Relaxed structures: Immm Rb2PtS2(001) on R-3c Al2O3(11-23)

3 cells of Rb2PtS2(001) on 2 of Al2O3(11-23), with [110] along [1-100]; the film is strained by +3.8% and −1.6% in the plane and −0.1% along its normal. The learned potential PET-MAD placed the film on the substrate, for up to three pairs of terminations. DFT then relaxed up to 6 Å on each side of the interface, with the rest of the substrate held and the rest of the film rigid, and the same atoms of each slab alone.

The interface (64 Al, 96 O, 15 Pt, 30 Rb and 30 S atoms), relaxed in r2SCAN+rVV10:
235
Lattice="2.2049 7.9246 0 -10.229 0 0 0 0 53.76" pbc="T T F"
Al -5.813 0.337 6.892
Al -0.699 0.337 6.892
O -7.489 0.616 6.902
O -2.375 0.616 6.902
O -6.798 3.357 7.062
O -1.683 3.357 7.062
O -6.132 5.739 7.087
O -1.018 5.739 7.087
O -4.039 3.881 7.173
O 1.076 3.881 7.173
Al -7.748 4.957 7.247
Al -2.634 4.957 7.247
O -3.515 6.601 7.319
O 1.599 6.601 7.319
O -9.819 1.463 7.4
O -4.705 1.463 7.4
Al -8.183 2.3 7.387
Al -3.068 2.3 7.387
Al -5.519 4.222 8.078
Al -0.405 4.222 8.078
Al -5.453 6.993 8.1
Al -0.339 6.993 8.1
O -7.453 4.918 9.071
O -2.339 4.918 9.071
O -8.221 2.165 9.229
O -3.106 2.165 9.229
O -6.737 7.645 9.208
O -1.623 7.645 9.208
O -6.328 0.231 9.333
O -1.214 0.231 9.333
Al -4.86 1.388 9.26
Al 0.255 1.388 9.26
O -4.831 5.72 9.374
O 0.283 5.72 9.374
O -5.661 3.009 9.547
O -0.547 3.009 9.547
Al -8.204 6.515 9.453
Al -3.09 6.515 9.453
Al -7.439 3.528 10.216
Al -2.324 3.528 10.216
Al -7.76 0.737 10.444
Al -2.645 0.737 10.444
O -9.59 1.24 11.109
O -4.476 1.24 11.109
O -8.905 4.016 11.267
O -3.791 4.016 11.267
Al -4.905 5.634 11.268
Al 0.209 5.634 11.268
O -8.23 6.443 11.267
O -3.115 6.443 11.267
O -7.023 2.07 11.501
O -1.909 2.07 11.501
Al -5.233 2.879 11.5
Al -0.119 2.879 11.5
O -6.348 4.497 11.501
O -1.233 4.497 11.501
O -5.673 7.27 11.67
O -0.558 7.27 11.67
Al -7.463 7.768 12.308
Al -2.348 7.768 12.308
Al -7.79 5.013 12.54
Al -2.676 5.013 12.54
O -4.466 5.512 13.178
O 0.649 5.512 13.178
O -5.995 0.361 13.348
O -0.881 0.361 13.348
Al -7.11 1.978 13.348
Al -1.996 1.978 13.348
O -5.32 2.788 13.348
O -0.206 2.788 13.348
O -8.553 0.841 13.582
O -3.438 0.841 13.582
O -7.023 6.339 13.582
O -1.909 6.339 13.582
Al -5.233 7.148 13.581
Al -0.119 7.148 13.581
O -7.878 3.615 13.751
O -2.763 3.615 13.751
Al -4.553 4.113 14.388
Al 0.561 4.113 14.388
Al -4.881 1.358 14.621
Al 0.234 1.358 14.621
O -6.671 1.856 15.259
O -1.556 1.856 15.259
O -5.995 4.63 15.428
O -0.881 4.63 15.428
Al -7.11 6.247 15.429
Al -1.996 6.247 15.429
O -5.32 7.057 15.428
O -0.206 7.057 15.428
O -9.228 2.683 15.662
O -4.114 2.683 15.662
Al -7.438 3.492 15.661
Al -2.323 3.492 15.661
O -8.553 5.11 15.662
O -3.438 5.11 15.662
O -7.878 7.884 15.831
O -2.763 7.884 15.831
Al -6.758 0.457 16.469
Al -1.643 0.457 16.469
Al -4.881 5.627 16.702
Al 0.234 5.627 16.702
O -6.671 6.125 17.34
O -1.556 6.125 17.34
O -8.2 0.974 17.509
O -3.086 0.974 17.509
Al -9.315 2.592 17.509
Al -4.201 2.592 17.509
O -7.525 3.401 17.509
O -2.411 3.401 17.509
O -5.635 1.451 17.736
O -0.529 1.455 17.75
O -4.086 6.935 17.7
O 1.012 6.943 17.737
Al -7.434 7.772 17.77
Al -2.305 7.774 17.769
O -4.952 4.229 17.905
O 0.155 4.233 17.924
Al -6.769 4.726 18.559
Al -1.632 4.724 18.557
Al -7.1 1.95 18.771
Al -1.987 1.946 18.806
O -8.889 2.468 19.477
O -3.751 2.451 19.466
Al -4.159 6.809 19.485
O -3.086 5.244 19.617
O -8.204 5.256 19.649
Al 0.941 6.851 19.565
O -7.545 7.685 19.638
O -2.417 7.656 19.655
O -7.117 0.489 19.84
O -6.314 3.283 19.764
O -1.186 3.291 19.831
Al -4.531 4.083 19.798
O -5.616 5.726 19.797
O -0.508 5.723 19.846
Al 0.578 4.109 19.875
O -2.028 0.532 19.971
Al -9.077 1.163 20.823
Al -3.889 1.161 20.863
Al -6.967 6.304 20.906
Al -1.918 6.281 20.919
Al -6.828 0.436 21.592
Al -6.346 3.153 21.584
O -4.725 3.983 21.616
Al -1.297 3.159 21.653
O -3.743 6.707 21.749
O 1.414 6.771 21.708
Al -1.688 0.464 21.804
O -5.4 1.509 21.752
O -0.269 1.584 21.827
O -7.73 2.041 21.837
O 0.388 4.114 21.822
O -6.238 7.615 21.86
O -2.651 2.021 21.981
O -1.132 7.538 21.959
O -7.096 4.795 22.073
O -2.109 4.767 22.089
Al -3.795 5.072 22.528
Al -8.698 5.228 22.547
Rb -8.946 2.347 24.028
Rb -5.565 0.345 24.16
Rb -1.067 5.883 24.178
S -3.91 5.077 24.97
S -8.546 5.607 25.09
Pt -6.225 5.369 25.339
Pt -0.877 0.106 25.618
Pt -3.55 2.759 25.613
S -5.955 3.012 25.557
S -6.501 7.708 25.644
S -1.212 2.49 25.812
S -3.192 0.439 26.04
Rb -8.654 2.745 27.447
Rb -6.039 0.18 27.527
Rb -1.125 5.367 27.508
Rb -4.907 4.111 28.512
Rb -7.605 6.719 28.561
Rb -2.193 1.515 28.797
S -4.959 1.228 30.487
Pt -7.337 1.474 30.486
S -9.716 1.718 30.486
S -7.634 3.87 30.487
Pt 0.217 4.115 30.486
S -2.162 4.36 30.486
S -0.08 6.511 30.487
Pt -2.457 6.757 30.486
S -4.837 7.001 30.486
Rb -2.224 1.476 32.355
Rb -4.898 4.118 32.355
Rb -7.573 6.76 32.355
Rb -6.001 0.157 33.507
Rb -8.676 2.798 33.507
Rb -1.122 5.44 33.507
Pt -0.885 0.153 35.376
S -3.264 0.397 35.375
S -1.182 2.549 35.376
Pt -3.56 2.795 35.376
S -5.939 3.039 35.375
S -3.857 5.191 35.376
Pt -6.234 5.436 35.376
S -8.614 5.68 35.375
S -6.531 7.832 35.376
Rb -6.001 0.156 37.245
Rb -8.675 2.797 37.245
Rb -1.121 5.439 37.245
Rb -2.224 1.477 38.396
Rb -4.899 4.119 38.396
Rb -7.574 6.76 38.396
S -4.959 1.228 40.266
Pt -7.337 1.474 40.265
S -9.716 1.718 40.264
S -7.634 3.87 40.266
Pt 0.217 4.115 40.265
S -2.162 4.36 40.264
S -0.08 6.511 40.266
Pt -2.457 6.757 40.265
S -4.837 7.001 40.264
Rb -2.223 1.476 42.153
Rb -4.897 4.118 42.153
Rb -7.572 6.76 42.153
Rb -6.011 0.16 43.245
Rb -8.685 2.801 43.245
Rb -1.131 5.443 43.245
Pt -0.896 0.156 45.189
S -3.274 0.405 45.189
S -1.196 2.55 45.203
Pt -3.57 2.798 45.189
S -5.949 3.047 45.189
S -3.87 5.192 45.203
Pt -6.245 5.439 45.189
S -8.623 5.688 45.189
S -6.545 7.834 45.203
Rb -6.005 0.163 46.831
Rb -8.68 2.805 46.831
Rb -1.126 5.446 46.831

The strained slab of Immm Rb2PtS2(001) alone (15 Pt, 30 Rb and 30 S atoms), relaxed in r2SCAN+rVV10:
75
Lattice="2.2049 7.9246 0 -10.229 0 0 0 0 36" pbc="T T F"
Rb -6.073 0.182 6.585
Rb -8.748 2.825 6.586
Rb -1.193 5.464 6.586
Pt -0.96 0.179 8.179
S -3.334 0.429 8.19
S -1.261 2.571 8.185
Pt -3.635 2.821 8.179
S -6.009 3.071 8.19
S -3.935 5.213 8.184
Pt -6.31 5.462 8.179
S 1.545 5.712 8.191
S -6.61 7.854 8.185
Rb -6.073 0.182 10.132
Rb -8.748 2.82 10.132
Rb -1.196 5.464 10.132
Rb -2.29 1.495 11.211
Rb -4.965 4.14 11.21
Rb -7.64 6.78 11.211
S -5.025 1.25 13.107
Pt -7.402 1.495 13.106
S 0.447 1.739 13.105
S -7.699 3.891 13.107
Pt 0.152 4.137 13.106
S -2.228 4.381 13.105
S -0.145 6.533 13.107
Pt -2.523 6.778 13.106
S -4.902 7.023 13.105
Rb -2.289 1.498 14.975
Rb -4.964 4.139 14.975
Rb -7.639 6.781 14.975
Rb -6.067 0.178 16.127
Rb -8.742 2.82 16.127
Rb -1.187 5.461 16.127
Pt -0.95 0.175 17.996
S -3.33 0.419 17.995
S -1.248 2.571 17.996
Pt -3.625 2.816 17.996
S -6.005 3.06 17.995
S -3.922 5.212 17.996
Pt -6.3 5.458 17.996
S 1.55 5.702 17.995
S -6.597 7.854 17.996
Rb -6.066 0.177 19.865
Rb -8.741 2.819 19.865
Rb -1.187 5.46 19.865
Rb -2.29 1.499 21.016
Rb -4.964 4.14 21.016
Rb -7.639 6.782 21.016
S -5.025 1.25 22.886
Pt -7.402 1.495 22.885
S 0.447 1.739 22.884
S -7.699 3.891 22.886
Pt 0.152 4.137 22.885
S -2.228 4.381 22.884
S -0.145 6.533 22.886
Pt -2.523 6.778 22.885
S -4.902 7.023 22.884
Rb -2.288 1.498 24.773
Rb -4.963 4.139 24.773
Rb -7.638 6.781 24.773
Rb -6.076 0.181 25.865
Rb -8.751 2.823 25.865
Rb -1.197 5.464 25.865
Pt -0.961 0.178 27.809
S -3.339 0.427 27.809
S -1.261 2.572 27.823
Pt -3.636 2.819 27.809
S -6.014 3.068 27.809
S -3.936 5.214 27.823
Pt -6.311 5.461 27.809
S 1.54 5.71 27.809
S -6.611 7.855 27.823
Rb -6.071 0.185 29.451
Rb -8.746 2.826 29.451
Rb -1.191 5.468 29.451
